Relaxed surfaces of BaPd3Bi2 (C2/m)

Miller indices refer to the conventional cell with roughly a = 18.1 Å, b = 4.6 Å, c = 11.1 Å, beta = 106.2°. A slab's termination, or an adsorbate's site, needn't be the most stable one. Unless it was free, the lattice is the bulk crystal's, which may come from another functional.

A (40-1) slab (12 Ba, 24 Bi and 36 Pd atoms), relaxed in r2SCAN with the first 30 atoms held:
72
Lattice="9.2066 0 0 2.3017 21.2736 0 0 0 24.707" pbc="T T F"
Pd 2.302 12.34 10.806
Pd 6.905 12.34 10.806
Pd 2.302 0.111 10.857
Pd 6.905 0.111 10.857
Bi 2.302 7.669 11.016
Bi 6.905 7.669 11.016
Bi 2.302 19.795 11.076
Bi 6.905 19.795 11.076
Pd 4.603 6.202 11.566
Pd 9.207 6.202 11.566
Bi 2.302 14.993 11.624
Bi 6.905 14.993 11.624
Ba 4.603 2.585 12.011
Ba 9.207 2.585 12.011
Ba 4.603 10.039 12.354
Ba 9.207 10.039 12.354
Ba 4.603 17.492 12.696
Ba 9.207 17.492 12.696
Bi 2.302 5.084 13.084
Bi 6.905 5.084 13.084
Pd 4.603 13.875 13.141
Pd 9.207 13.875 13.141
Bi 2.302 0.282 13.631
Bi 6.905 0.282 13.631
Bi 2.302 12.408 13.691
Bi 6.905 12.408 13.691
Pd 2.302 7.737 13.901
Pd 6.905 7.737 13.901
Pd 2.302 19.966 13.85
Pd 6.905 19.966 13.85
Ba 0.035 0 8.084
Ba 9.206 6.718 8.465
Ba 4.604 6.91 8.47
Bi 4.62 16.3 8.712
Bi 9.187 16.28 8.733
Bi 2.388 2.406 9.025
Bi 6.827 2.389 9.051
Pd 9.207 3.726 9.11
Bi 4.604 11.625 9.112
Bi 9.208 11.61 9.112
Pd 4.609 3.95 9.248
Pd 2.314 9.963 9.547
Pd 6.895 9.962 9.544
Pd 2.303 17.21 9.815
Pd 4.587 18.826 9.815
Pd 9.222 18.821 9.818
Pd 6.902 17.234 9.876
Pd 2.255 5.009 10.137
Pd 6.957 5.009 10.138
Pd 4.603 14.082 10.332
Pd 9.208 14.059 10.345
Pd 4.602 6.018 14.362
Pd 9.207 5.995 14.375
Pd 2.348 15.068 14.57
Pd 6.853 15.069 14.569
Pd 6.908 2.843 14.831
Pd 4.588 1.257 14.889
Pd 9.223 1.251 14.892
Pd 2.301 2.867 14.892
Pd 2.289 10.115 15.16
Pd 6.915 10.115 15.163
Pd 9.201 16.127 15.459
Bi 4.602 8.467 15.595
Bi 9.206 8.452 15.595
Pd 4.603 16.351 15.597
Bi 2.216 17.671 15.682
Bi 6.983 17.688 15.656
Bi 4.623 3.797 15.974
Bi 9.19 3.777 15.995
Ba 9.206 13.168 16.237
Ba 4.604 13.36 16.242
Ba 4.568 20.077 16.623

A (40-1) slab (12 Ba, 24 Bi and 36 Pd atoms), relaxed in r2SCAN with the first 37 atoms held:
72
Lattice="9.2066 0 0 2.3017 21.2736 0 0 0 24.707" pbc="T T F"
Ba 0.035 0 6.834
Ba 9.206 6.718 7.215
Ba 4.604 6.91 7.22
Bi 4.62 16.3 7.462
Bi 9.187 16.28 7.483
Bi 2.388 2.406 7.775
Bi 6.827 2.389 7.801
Pd 9.207 3.726 7.86
Bi 4.604 11.625 7.862
Bi 9.208 11.61 7.862
Pd 4.609 3.95 7.998
Pd 2.314 9.963 8.297
Pd 6.895 9.962 8.294
Pd 2.303 17.21 8.565
Pd 6.902 17.234 8.626
Pd 4.587 18.826 8.565
Pd 9.222 18.821 8.568
Pd 2.255 5.009 8.887
Pd 6.957 5.009 8.888
Pd 4.603 14.082 9.082
Pd 9.208 14.059 9.095
Pd 2.302 0.111 9.607
Pd 6.905 0.111 9.607
Pd 2.302 12.34 9.556
Pd 6.905 12.34 9.556
Bi 2.302 7.669 9.766
Bi 6.905 7.669 9.766
Bi 2.302 19.795 9.826
Bi 6.905 19.795 9.826
Pd 4.603 6.202 10.316
Pd 9.207 6.202 10.316
Bi 2.302 14.993 10.374
Bi 6.905 14.993 10.374
Ba 4.603 2.585 10.761
Ba 9.207 2.585 10.761
Ba 4.603 10.039 11.104
Ba 9.207 10.039 11.104
Ba 4.591 17.495 11.572
Ba 9.226 17.536 11.578
Pd 4.601 13.859 11.909
Bi 2.303 5.055 12.002
Bi 6.903 5.055 12.017
Pd 9.206 13.906 11.976
Bi 2.318 0.132 12.315
Bi 2.293 12.35 12.41
Bi 6.91 12.35 12.406
Bi 6.908 0.012 12.518
Pd 2.294 7.704 12.74
Pd 6.913 7.712 12.739
Pd 2.355 19.625 12.8
Pd 6.877 19.632 12.803
Pd 4.601 6.004 13.164
Pd 9.209 5.977 13.177
Pd 2.353 14.947 13.34
Pd 6.85 14.937 13.348
Pd 4.579 1.065 13.58
Pd 9.249 1.056 13.571
Pd 6.916 2.62 13.576
Pd 2.31 2.682 13.622
Pd 2.296 10.123 13.942
Pd 6.91 10.129 13.947
Pd 9.204 15.924 14.232
Bi 4.603 8.471 14.37
Bi 9.205 8.457 14.373
Pd 4.602 16.106 14.395
Bi 2.227 17.445 14.617
Bi 6.973 17.45 14.583
Bi 9.19 3.627 14.667
Bi 4.639 3.651 14.651
Ba 9.204 12.921 15.011
Ba 4.603 13.09 14.999
Ba 4.572 19.963 15.357

A (40-1) slab with O added as an adsorbate (12 Ba, 24 Bi, 1 O and 36 Pd atoms), relaxed in r2SCAN with the first 37 atoms held:
73
Lattice="9.2066 0 0 2.3017 21.2736 0 0 0 24.707" pbc="T T F"
Ba 0.035 0 6.834
Ba 9.206 6.718 7.215
Ba 4.604 6.91 7.22
Bi 4.62 16.3 7.462
Bi 9.187 16.28 7.483
Bi 2.388 2.406 7.775
Bi 6.827 2.389 7.801
Pd 9.207 3.726 7.86
Bi 4.604 11.625 7.862
Bi 9.208 11.61 7.862
Pd 4.609 3.95 7.998
Pd 2.314 9.963 8.297
Pd 6.895 9.962 8.294
Pd 2.303 17.21 8.565
Pd 6.902 17.234 8.626
Pd 4.587 18.826 8.565
Pd 9.222 18.821 8.568
Pd 2.255 5.009 8.887
Pd 6.957 5.009 8.888
Pd 4.603 14.082 9.082
Pd 9.208 14.059 9.095
Pd 2.302 0.111 9.607
Pd 6.905 0.111 9.607
Pd 2.302 12.34 9.556
Pd 6.905 12.34 9.556
Bi 2.302 7.669 9.766
Bi 6.905 7.669 9.766
Bi 2.302 19.795 9.826
Bi 6.905 19.795 9.826
Pd 4.603 6.202 10.316
Pd 9.207 6.202 10.316
Bi 2.302 14.993 10.374
Bi 6.905 14.993 10.374
Ba 4.603 2.585 10.761
Ba 9.207 2.585 10.761
Ba 4.603 10.039 11.104
Ba 9.207 10.039 11.104
Ba 4.597 17.477 11.571
Ba 9.221 17.532 11.554
Pd 4.596 13.801 11.904
Bi 2.3 5.027 11.97
Pd 9.214 13.903 12.032
Bi 6.905 5.149 12.051
Bi 2.32 0.141 12.317
Bi 6.927 12.356 12.327
Bi 6.913 0.022 12.507
Bi 2.282 12.375 12.485
Pd 2.3 7.675 12.673
Pd 6.903 7.83 12.83
Pd 2.351 19.632 12.775
Pd 6.889 19.626 12.789
Pd 4.569 5.99 13.173
Pd 9.238 5.993 13.178
Pd 2.389 15.018 13.245
Pd 6.821 14.985 13.243
Pd 6.916 2.641 13.541
Pd 4.585 1.047 13.598
Pd 9.247 1.05 13.586
Pd 2.312 2.678 13.633
Pd 2.296 10.063 13.868
Pd 9.206 15.919 14.145
Pd 6.882 10.238 14.177
Bi 4.62 8.465 14.347
Bi 9.176 8.475 14.351
Pd 4.606 16.138 14.381
Bi 6.99 17.442 14.565
Bi 2.215 17.457 14.588
Bi 4.651 3.626 14.66
Bi 9.18 3.625 14.661
Ba 4.783 12.941 15.213
Ba 9.018 12.825 15.267
Ba 4.596 19.928 15.353
O 6.881 11.95 15.493
